Relaxed structures from a DFT study of these cases:
- Ru in place of one Ta atom in the top plane of the Ta(110) surface
- Ru in place of one Ta atom 2.2 Å below the Ta(110) surface
- Ru in place of one Ta atom 4.6 Å below the Ta(110) surface

They can include metastable forms, forms that only their symmetry keeps from distorting, and reference structures, such as a clean host or a free molecule. Many lattices were held, and may come from another functional. Learned potentials proposed many of the starting structures, and made any amorphous part.

A slab (1 Ru and 47 Ta atoms), relaxed in rev-vdW-DF2 with the first 16 atoms held:
48
Lattice="8.0841 0 0 -2.6947 7.6218 0 0 0 25.2" pbc="T T F"
Ta 4.042 0 5.5
Ta 6.737 0.953 5.5
Ta 1.347 1.906 5.5
Ta 4.042 2.858 5.5
Ta -1.347 3.811 5.5
Ta 1.347 4.764 5.5
Ta 4.042 5.716 5.5
Ta -1.347 6.669 5.5
Ta 0 0 7.834
Ta 2.695 0.953 7.834
Ta 5.389 1.906 7.834
Ta 0 2.858 7.834
Ta 2.695 3.811 7.834
Ta 5.389 4.764 7.834
Ta 0 5.716 7.834
Ta 2.695 6.669 7.834
Ta 4.043 0 10.149
Ta 4.041 5.717 10.149
Ta 6.736 0.951 10.154
Ta 1.349 1.904 10.151
Ta 4.042 2.858 10.155
Ta 6.735 3.812 10.151
Ta 1.348 4.765 10.154
Ta -1.347 6.669 10.155
Ta 0.005 -0.001 12.498
Ta 2.689 0.957 12.502
Ta 5.387 1.91 12.498
Ta 0 2.859 12.49
Ta 2.697 3.807 12.498
Ta 5.396 4.76 12.502
Ta -0.005 5.718 12.499
Ta 2.695 6.669 12.494
Ta 4.031 0.008 14.833
Ta 6.713 0.918 14.81
Ta 1.336 1.914 14.849
Ta 4.042 2.859 14.847
Ta -1.335 3.803 14.849
Ta 1.373 4.799 14.81
Ta 4.054 5.709 14.833
Ta -1.347 6.67 14.847
Ru 0.001 2.857 16.874
Ta -0.014 0.069 17.068
Ta 2.737 0.923 17.066
Ta 5.459 1.915 17.067
Ta 2.626 3.801 17.068
Ta 5.348 4.793 17.065
Ta 0.014 5.647 17.068
Ta 2.695 6.67 17.084

A slab (1 Ru and 47 Ta atoms), relaxed in rev-vdW-DF2 with the first 16 atoms held:
48
Lattice="8.0841 0 0 -2.6947 7.6218 0 0 0 25.2" pbc="T T F"
Ta 4.042 0 5.5
Ta 6.737 0.953 5.5
Ta 1.347 1.906 5.5
Ta 4.042 2.858 5.5
Ta -1.347 3.811 5.5
Ta 1.347 4.764 5.5
Ta 4.042 5.716 5.5
Ta -1.347 6.669 5.5
Ta 0 0 7.834
Ta 2.695 0.953 7.834
Ta 5.389 1.906 7.834
Ta 0 2.858 7.834
Ta 2.695 3.811 7.834
Ta 5.389 4.764 7.834
Ta 0 5.716 7.834
Ta 2.695 6.669 7.834
Ta 6.74 0.955 10.15
Ta 4.04 2.856 10.15
Ta 1.347 4.761 10.15
Ta 4.042 5.717 10.139
Ta -1.346 6.673 10.15
Ta 4.036 0.005 10.158
Ta 1.348 1.906 10.153
Ta -1.341 3.807 10.157
Ta 2.675 0.968 12.519
Ta 5.39 1.907 12.492
Ta 0.021 2.845 12.519
Ta 2.706 3.827 12.473
Ta 5.393 4.762 12.482
Ta 0.001 5.717 12.492
Ta 2.692 6.672 12.482
Ta 5.38 7.608 12.472
Ta 6.769 0.966 14.802
Ru 1.348 1.907 14.797
Ta 4.012 2.848 14.802
Ta 6.715 3.828 14.791
Ta 1.347 4.732 14.802
Ta 4.043 5.718 14.811
Ta -1.346 6.704 14.802
Ta 1.371 7.607 14.792
Ta 2.646 0.989 16.963
Ta 5.39 1.907 17.018
Ta 0.05 2.824 16.963
Ta 5.406 4.754 17.044
Ta 0.001 5.718 17.018
Ta 2.68 6.681 17.044
Ta 2.719 3.845 17.062
Ta 5.367 7.59 17.062

A slab (1 Ru and 47 Ta atoms), relaxed in rev-vdW-DF2 with the first 16 atoms held:
48
Lattice="8.0841 0 0 -2.6947 7.6218 0 0 0 25.2" pbc="T T F"
Ta 4.042 0 5.5
Ta 6.737 0.953 5.5
Ta 1.347 1.906 5.5
Ta 4.042 2.858 5.5
Ta -1.347 3.811 5.5
Ta 1.347 4.764 5.5
Ta 4.042 5.716 5.5
Ta -1.347 6.669 5.5
Ta 0 0 7.834
Ta 2.695 0.953 7.834
Ta 5.389 1.906 7.834
Ta 0 2.858 7.834
Ta 2.695 3.811 7.834
Ta 5.389 4.764 7.834
Ta 0 5.716 7.834
Ta 2.695 6.669 7.834
Ta 1.346 1.904 10.149
Ta -1.338 3.824 10.123
Ta 1.35 4.76 10.144
Ta 4.041 5.715 10.149
Ta -1.352 6.67 10.144
Ta 1.336 7.605 10.124
Ta 6.712 0.968 10.183
Ta 4.065 2.84 10.183
Ta 2.737 0.975 12.463
Ru 5.387 1.902 12.457
Ta -0.046 2.831 12.463
Ta 2.655 3.836 12.466
Ta 5.379 4.711 12.463
Ta -0.002 5.714 12.473
Ta 2.702 6.717 12.463
Ta -2.658 7.592 12.466
Ta 6.716 0.963 14.741
Ta 4.059 2.842 14.741
Ta 1.346 1.903 14.773
Ta -1.34 3.821 14.795
Ta 1.35 4.758 14.783
Ta 4.041 5.714 14.773
Ta -1.353 6.67 14.783
Ta 1.337 7.607 14.795
Ta 2.695 0.956 17.019
Ta 5.387 1.902 17.006
Ta -0.004 2.85 17.018
Ta 2.692 3.808 17.004
Ta 5.383 4.757 17.018
Ta -0.002 5.714 17.033
Ta 2.698 6.67 17.019
Ta 5.388 7.618 17.004
